Relaxed structures: Im-3m Ta(110) on R-3c Al2O3(01-12)

10 cells of Ta(110) on 3 of Al2O3(01-12), with [3-31] along [20-2-1]; the film is strained by −0.1% and −4.9% in the plane and +2.9% along its normal. The learned potential PET-MAD placed the film on the substrate, for up to three pairs of terminations. DFT then relaxed up to 6 Å on each side of the interface, with the rest of the substrate held and the rest of the film rigid, and the same atoms of each slab alone.

The interface (Al60O90Ta50), relaxed in r2SCAN+rVV10:
200
Lattice="4.7491 5.1145 0 -9.4981 5.1145 0 0 0 40.96" pbc="T T F"
O -1.608 1.017 6.672
O -5.515 3.575 6.674
O -0.766 3.575 6.674
O -6.357 6.132 6.672
O -1.608 6.132 6.672
O -5.515 8.689 6.674
Al -0.135 0.123 7.081
Al -2.239 2.68 7.081
Al -4.884 5.237 7.081
Al -0.135 5.237 7.081
Al -6.988 7.795 7.081
Al -2.239 7.795 7.081
O 0.93 1.597 7.587
O -3.304 4.154 7.587
O 1.445 4.154 7.587
O -3.819 6.712 7.587
O 0.93 6.712 7.587
O -3.304 9.268 7.587
Al -4.731 3.032 8.363
Al 0.019 3.032 8.363
Al -7.141 5.589 8.362
Al -2.392 5.589 8.362
Al 2.357 5.589 8.362
Al -4.731 8.146 8.363
O -1.639 2.291 8.811
O -5.484 4.849 8.812
O -0.735 4.849 8.812
O 4.014 4.849 8.812
O -6.388 7.406 8.811
O -1.639 7.406 8.811
O -4.013 3.118 10.088
O 0.736 3.118 10.088
O -7.86 5.676 10.088
O -3.111 5.676 10.088
O 1.638 5.676 10.088
O -4.013 8.232 10.088
Al -2.373 2.348 10.474
Al -4.75 4.905 10.475
Al -0.001 4.905 10.475
Al -7.122 7.462 10.474
Al -2.373 7.463 10.474
Al -4.75 10.02 10.475
O -0.92 1.233 11.182
O -6.203 3.791 11.182
O -1.454 3.791 11.182
O 3.295 3.791 11.182
O -5.669 6.348 11.182
O -0.92 6.348 11.182
Al -4.749 2.676 11.89
Al 0 2.676 11.89
Al -7.124 5.233 11.89
Al -2.375 5.233 11.89
Al 2.375 5.233 11.89
Al -4.749 7.79 11.89
O -3.102 1.909 12.245
O 1.647 1.909 12.245
O -4.022 4.466 12.245
O 0.727 4.466 12.245
O -3.102 7.023 12.245
O -4.022 9.58 12.245
O -0.727 2.763 13.59
O -6.396 5.32 13.59
O -1.647 5.32 13.59
O 3.102 5.32 13.59
O -5.476 7.878 13.59
O -0.727 7.878 13.59
Al -2.374 1.996 13.946
Al -4.749 4.553 13.946
Al 0 4.553 13.946
Al -7.124 7.11 13.946
Al -2.374 7.11 13.946
Al -4.749 9.668 13.946
O -3.295 3.438 14.654
O 1.454 3.438 14.654
O -8.578 5.995 14.654
O -3.829 5.995 14.654
O 0.92 5.995 14.654
O -3.295 8.553 14.654
Al 0 2.323 15.362
Al -7.124 4.881 15.362
Al -2.374 4.881 15.362
Al 2.374 4.881 15.362
Al -4.749 7.438 15.362
Al 0 7.438 15.362
O -1.647 1.556 15.717
O -5.476 4.113 15.717
O -0.727 4.113 15.717
O -6.396 6.671 15.717
O -1.647 6.671 15.717
O -5.476 9.228 15.717
O -4.022 2.411 17.062
O 0.727 2.411 17.062
O -7.851 4.968 17.062
O -3.102 4.968 17.062
O 1.647 4.968 17.062
O -4.022 7.525 17.062
Al -2.375 1.643 17.418
Al -4.749 4.201 17.418
Al 0 4.201 17.418
Al -7.124 6.758 17.418
Al -2.374 6.758 17.418
Al -4.749 9.315 17.418
O -0.92 0.531 18.126
O -1.458 3.089 18.128
O -5.669 5.64 18.126
O -0.919 5.644 18.136
O -6.204 8.201 18.12
O -1.453 8.197 18.139
Al -0.002 1.971 18.846
Al -7.119 4.533 18.84
Al -2.371 4.526 18.838
Al 2.368 4.526 18.837
Al -4.752 7.089 18.822
Al 0.002 7.084 18.844
O -4.021 3.761 19.195
O 0.724 3.756 19.202
O -7.846 6.319 19.207
O -3.105 6.317 19.179
O 1.641 6.321 19.197
O -4.016 8.885 19.19
O -0.732 2.062 20.536
O -6.385 4.605 20.547
O 3.094 4.607 20.521
O -5.464 7.172 20.509
O -1.651 4.649 20.559
O -0.737 7.181 20.578
Al -2.374 1.279 20.902
Al -0.022 3.835 20.912
Al -4.745 3.852 20.887
Al -7.11 6.427 20.906
Al -2.366 6.404 20.854
Al -4.758 8.984 20.878
O -3.337 2.744 21.599
O -8.561 5.301 21.641
O -3.801 5.297 21.601
O 0.895 5.276 21.605
O -3.253 7.838 21.576
O 1.444 2.726 21.662
Al -7.142 4.225 22.323
Al -4.687 6.776 22.28
Al -0.005 1.646 22.416
Al -2.424 4.194 22.376
Al 2.378 4.179 22.365
Al 0.011 6.754 22.354
O -6.291 5.929 22.619
O 3.088 5.922 22.623
O -5.436 8.497 22.596
O -0.829 3.344 22.659
O -5.538 3.345 22.842
O -1.597 5.887 22.898
Ta -1.169 3.16 24.74
Ta -5.994 5.789 24.679
Ta 2.557 5.8 24.708
Ta -5.025 8.334 24.67
Ta -4.061 3.21 24.766
Ta -3.124 5.78 24.759
Ta -0.255 5.684 24.885
Ta -2.161 8.286 24.879
Ta 1.639 3.194 25.066
Ta -8.775 5.694 25.052
Ta -3.143 1.94 27.201
Ta -7.871 4.431 27.244
Ta -5.026 4.455 27.193
Ta -2.191 4.481 27.183
Ta 3.523 4.463 27.206
Ta -4.089 6.998 27.186
Ta -1.238 7.027 27.207
Ta -0.298 1.921 27.257
Ta 0.667 4.484 27.252
Ta -6.931 6.996 27.253
Ta -4.09 3.187 29.621
Ta -1.24 3.187 29.621
Ta 1.609 3.187 29.621
Ta -8.839 5.744 29.621
Ta -5.989 5.744 29.621
Ta -3.14 5.744 29.621
Ta -0.29 5.744 29.621
Ta 2.559 5.744 29.621
Ta -5.039 8.302 29.621
Ta -2.19 8.302 29.621
Ta -3.138 1.912 32.036
Ta -0.288 1.912 32.036
Ta -7.887 4.469 32.036
Ta -5.037 4.469 32.036
Ta -2.188 4.469 32.036
Ta 0.662 4.469 32.036
Ta 3.511 4.469 32.036
Ta -6.937 7.026 32.036
Ta -4.087 7.026 32.036
Ta -1.238 7.026 32.036
Ta -4.085 3.193 34.319
Ta -1.235 3.193 34.319
Ta 1.614 3.193 34.319
Ta -8.834 5.75 34.319
Ta -5.985 5.75 34.319
Ta -3.135 5.75 34.319
Ta -0.286 5.75 34.319
Ta 2.564 5.75 34.319
Ta -5.035 8.307 34.319
Ta -2.185 8.307 34.319

The strained slab of Im-3m Ta(110) alone (Ta50), relaxed in r2SCAN+rVV10:
50
Lattice="4.7491 5.1145 0 -9.4981 5.1145 0 0 0 22.4" pbc="T T F"
Ta -4.085 3.225 6.477
Ta -1.235 3.224 6.477
Ta 1.614 3.224 6.477
Ta -8.834 5.782 6.477
Ta -5.985 5.782 6.477
Ta -3.135 5.782 6.477
Ta -0.285 5.782 6.477
Ta 2.564 5.782 6.477
Ta -5.034 8.339 6.477
Ta -2.185 8.339 6.477
Ta -3.134 1.946 8.81
Ta -0.285 1.946 8.81
Ta -7.883 4.503 8.81
Ta -5.034 4.503 8.81
Ta -2.184 4.503 8.81
Ta 0.665 4.503 8.81
Ta 3.515 4.503 8.81
Ta -6.933 7.06 8.81
Ta -4.084 7.06 8.81
Ta -1.234 7.06 8.81
Ta -4.084 3.224 11.201
Ta -1.234 3.224 11.201
Ta 1.615 3.224 11.201
Ta -8.833 5.781 11.201
Ta -5.984 5.781 11.201
Ta -3.134 5.781 11.201
Ta -0.285 5.781 11.201
Ta 2.565 5.781 11.201
Ta -5.034 8.339 11.201
Ta -2.184 8.339 11.201
Ta -3.132 1.949 13.616
Ta -0.283 1.949 13.616
Ta -7.881 4.506 13.616
Ta -5.032 4.506 13.616
Ta -2.182 4.506 13.616
Ta 0.667 4.506 13.616
Ta 3.517 4.506 13.616
Ta -6.931 7.063 13.616
Ta -4.082 7.063 13.616
Ta -1.232 7.063 13.616
Ta -4.079 3.23 15.9
Ta -1.23 3.23 15.9
Ta 1.62 3.23 15.9
Ta -8.828 5.787 15.9
Ta -5.979 5.787 15.9
Ta -3.13 5.787 15.9
Ta -0.28 5.787 15.9
Ta 2.569 5.787 15.9
Ta -5.029 8.344 15.9
Ta -2.18 8.344 15.9
